Relaxed structures: P6/mmm YGa2(11-20) on P-62m Yb3Si5(10-10)

1 cell of YGa2(11-20) on 1 of Yb3Si5(10-10), with [0001] along [0001]; the film is strained by +2.1% and −5.0% in the plane and +1.3% along its normal. The learned potential PET-MAD placed the film on the substrate, for up to three pairs of terminations. DFT then relaxed up to 6 Å on each side of the interface, with the rest of the substrate held and the rest of the film rigid, and the same atoms of each slab alone.

The interface (12 Ga, 10 Si, 6 Y and 6 Yb atoms), relaxed in r2SCAN+rVV10:
34
Lattice="4.1975 0 0 0 6.8519 0 0 0 35.84" pbc="T T F"
Si 2.098 2.353 6.508
Yb 0.002 4.483 6.649
Yb 0.002 1.076 8.466
Si 2.1 5.651 8.546
Si 2.099 3.31 8.585
Yb 0.001 4.519 10.628
Si 2.099 6.833 10.579
Si 2.099 2.296 10.702
Yb 0.001 1.039 12.506
Si 2.101 5.499 12.544
Si 2.107 2.471 14.186
Si 2.101 0.088 14.428
Yb 0.004 4.642 14.525
Yb 0.003 1.181 16.313
Si 2.087 3.378 16.361
Si 2.121 5.71 16.421
Y 0.005 4.557 18.398
Ga 2.213 2.308 18.473
Ga 1.97 6.828 18.488
Y 0.008 1.144 20.595
Ga 1.952 3.404 20.577
Ga 2.278 5.723 20.579
Ga 2.186 2.309 22.695
Y 0.011 4.561 22.725
Ga 2.025 6.82 22.692
Y 0.012 1.138 24.835
Ga 2.105 3.388 24.827
Ga 2.112 5.743 24.827
Y 0.011 4.564 26.913
Ga 2.111 2.349 26.997
Ga 2.099 6.785 26.997
Y 0.01 1.136 28.939
Ga 2.101 3.332 29.287
Ga 2.11 5.787 29.278

The slab of P-62m Yb3Si5(10-10) alone (10 Si and 6 Yb atoms), relaxed in r2SCAN+rVV10:
16
Lattice="4.1975 0 0 0 6.8519 0 0 0 24" pbc="T T F"
Si 2.098 2.353 6.911
Yb 0.002 4.483 7.052
Yb 0.002 1.076 8.869
Si 2.1 5.651 8.948
Si 2.099 3.31 8.988
Yb 0.001 4.519 11.031
Si 2.099 6.833 10.981
Si 2.099 2.296 11.105
Yb 0.001 1.062 12.922
Si 2.099 5.538 12.956
Si 2.1 2.373 14.72
Si 2.099 6.851 14.904
Yb 0 4.577 14.977
Yb 0 1.152 16.828
Si 2.099 3.342 16.906
Si 2.099 5.718 16.95

The strained slab of P6/mmm YGa2(11-20) alone (12 Ga and 6 Y atoms), relaxed in r2SCAN+rVV10:
18
Lattice="4.1975 0 0 0 6.8519 0 0 0 25.6" pbc="T T F"
Ga 2.116 2.321 7.33
Ga 2.113 6.752 7.328
Y 0.016 4.537 7.614
Ga 2.11 3.339 9.575
Ga 2.119 5.737 9.575
Y 0.016 1.113 9.654
Ga 2.12 2.289 11.74
Y 0.017 4.539 11.73
Ga 2.112 6.788 11.738
Y 0.019 1.112 13.873
Ga 2.112 3.362 13.865
Ga 2.12 5.718 13.865
Ga 2.119 2.323 16.035
Y 0.019 4.538 15.951
Ga 2.107 6.759 16.035
Y 0.017 1.11 17.977
Ga 2.108 3.306 18.324
Ga 2.118 5.761 18.316

The interface (12 Ga, 10 Si, 6 Y and 6 Yb atoms), relaxed in r2SCAN+rVV10:
34
Lattice="4.1975 0 0 0 6.8519 0 0 0 35.84" pbc="T T F"
Yb 0.003 1.116 6.5
Si 2.102 3.359 6.528
Si 2.099 5.687 6.563
Si 2.102 2.329 8.632
Yb 0.002 4.531 8.609
Si 2.099 6.84 8.598
Yb 4.197 1.177 10.608
Si 2.099 5.618 10.614
Si 2.099 2.522 12.331
Si 2.098 0.13 12.554
Yb 0 4.751 12.642
Yb 0 1.299 14.41
Si 2.099 3.521 14.456
Si 2.099 5.918 14.677
Yb 0.001 4.575 16.344
Si 2.099 2.168 16.414
Ga 2.103 6.112 18.07
Ga 2.097 3.681 18.348
Y 0.001 1.415 18.433
Ga 2.097 0.151 20.399
Y 0.001 4.807 20.404
Ga 2.106 2.531 20.489
Y 0.002 1.374 22.584
Ga 2.095 3.645 22.589
Ga 2.106 5.987 22.575
Ga 2.096 0.197 24.712
Ga 2.103 2.552 24.712
Y 0.003 4.798 24.721
Y 0.003 1.373 26.798
Ga 2.09 3.594 26.882
Ga 2.102 6.009 26.883
Y 0.001 4.797 28.825
Ga 2.092 0.141 29.172
Ga 2.102 2.595 29.163

The slab of P-62m Yb3Si5(10-10) alone (10 Si and 6 Yb atoms), relaxed in r2SCAN+rVV10:
16
Lattice="4.1975 0 0 0 6.8519 0 0 0 24" pbc="T T F"
Yb 0.003 1.116 6.907
Si 2.102 3.359 6.935
Si 2.099 5.687 6.97
Si 2.102 2.329 9.039
Yb 0.002 4.531 9.016
Si 2.099 6.84 9.005
Yb 4.197 1.177 11.015
Si 2.099 5.618 11.021
Si 2.098 2.48 12.683
Si 2.098 0.118 12.97
Yb 4.197 4.702 13.01
Si 2.098 3.427 14.819
Yb 4.197 1.228 14.899
Si 2.098 5.803 15.045
Yb 4.197 4.423 16.71
Si 2.098 2.37 16.849
